Relaxed surfaces of VO7P2 (Fdd2)

Miller indices refer to the conventional cell with roughly a = 15.5 Å, b = 15.6 Å, c = 4.2 Å. A slab's termination, or an adsorbate's site, needn't be the most stable one. Unless it was free, the lattice is the bulk crystal's, which may come from another functional.

A (100) slab with H2O added as an adsorbate (2 H, 29 O, 8 P and 4 V atoms), relaxed in r2SCAN with the first 12 atoms held:
43
Lattice="2.1255 7.7886 0 -8.502 0 0 0 0 22.4649" pbc="T T F"
O -5.152 3.317 5.867
O -0.903 3.314 5.868
P -5.803 3.133 7.145
P -1.555 3.135 7.146
O -6.937 4.267 7.385
O -2.685 4.273 7.383
O -6.397 1.791 7.531
O -2.153 1.795 7.535
O -8.392 0.062 8.284
V -6.811 0.103 8.295
O -4.136 0.057 8.289
V -2.554 0.102 8.298
O -4.263 5.991 8.151
O 0.047 5.969 8.32
O -4.834 3.506 8.413
O -0.603 3.495 8.405
P -3.73 4.625 8.487
P 0.544 4.566 8.544
O 1.15 4.234 9.88
O -3.105 4.502 9.852
O -6.295 0.558 10.101
O -2.079 0.689 10.066
P -6.936 0.778 11.444
P -2.682 0.869 11.43
O -5.888 7.425 11.551
O -1.673 7.558 11.551
O -7.52 2.115 11.738
V 0.483 4.036 11.708
O -5.104 4.134 11.746
V -3.524 4.148 11.683
O -3.223 2.213 11.777
O -1.107 3.941 11.752
O 0.68 5.956 11.767
O -1.593 0.528 12.533
O -3.137 5.827 12.498
O -5.914 0.483 12.603
P 1.442 6.988 12.551
P -2.594 7.196 12.834
O 1.1 4.098 13.637
H -7.035 4.977 13.937
O -6.582 6.634 13.892
H -6.859 3.38 13.977
O -1.942 7.448 14.104

A (100) slab with NH3 added as an adsorbate (3 H, 1 N, 28 O, 8 P and 4 V atoms), relaxed in r2SCAN with the first 12 atoms held:
44
Lattice="2.1255 7.7886 0 -8.502 0 0 0 0 22.4649" pbc="T T F"
O -5.152 3.317 5.867
O -0.903 3.314 5.868
P -5.803 3.133 7.145
P -1.555 3.135 7.146
O -6.937 4.267 7.385
O -2.685 4.273 7.383
O -6.397 1.791 7.531
O -2.153 1.795 7.535
O -8.392 0.062 8.284
V -6.811 0.103 8.295
O -4.136 0.057 8.289
V -2.554 0.102 8.298
O -4.263 5.987 8.159
O 0.038 5.975 8.286
O -4.834 3.503 8.414
O -0.601 3.499 8.408
P -3.73 4.622 8.489
P 0.542 4.579 8.541
O 1.136 4.296 9.891
O -3.112 4.49 9.858
O -6.275 0.522 10.092
O -2.076 0.675 10.069
P -6.947 0.769 11.414
P -2.674 0.872 11.432
O -5.891 7.414 11.534
O -7.549 2.108 11.647
O -1.665 7.559 11.567
V 0.482 4.036 11.735
V -3.532 4.156 11.691
O -3.222 2.219 11.762
O -1.109 3.959 11.846
O -5.112 4.118 11.79
O 0.711 5.943 11.903
O -1.585 0.553 12.533
O -3.166 5.851 12.488
O -5.921 0.517 12.585
P 1.478 7.025 12.611
P -2.615 7.216 12.832
N -7.371 3.912 13.742
H -6.653 3.202 13.843
O -6.491 6.812 13.953
H -6.996 4.809 14.07
O -1.982 7.457 14.115
H 0.361 3.654 14.352

A (100) slab (28 O, 8 P and 4 V atoms), relaxed in r2SCAN with the first 12 atoms held:
40
Lattice="2.1255 7.7886 0 -8.502 0 0 0 0 22.4649" pbc="T T F"
O -5.152 3.317 5.867
O -0.903 3.314 5.868
P -5.803 3.133 7.145
P -1.555 3.135 7.146
O -6.937 4.267 7.385
O -2.685 4.273 7.383
O -6.397 1.791 7.531
O -2.153 1.795 7.535
O -8.392 0.062 8.284
V -6.811 0.103 8.295
O -4.136 0.057 8.289
V -2.554 0.102 8.298
O -4.252 5.98 8.199
O 0.004 5.979 8.201
O -4.841 3.498 8.411
O -0.592 3.499 8.412
P -3.726 4.607 8.503
P 0.525 4.605 8.504
O -3.112 4.423 9.867
O 1.14 4.417 9.868
O -6.303 0.527 10.095
O -2.048 0.529 10.097
P -6.916 0.713 11.459
P -2.663 0.714 11.46
O -5.906 7.395 11.551
O -1.652 7.395 11.551
O -5.201 3.955 11.673
V -3.619 3.997 11.666
O -0.95 3.951 11.67
V 0.631 3.996 11.667
O -7.437 2.086 11.767
O -3.188 2.087 11.765
O -3.211 5.688 12.429
O 1.035 5.691 12.425
O -5.874 0.376 12.577
O -1.623 0.379 12.58
P -2.616 7.03 12.817
P 1.633 7.029 12.817
O -6.215 7.207 14.094
O -1.964 7.212 14.094
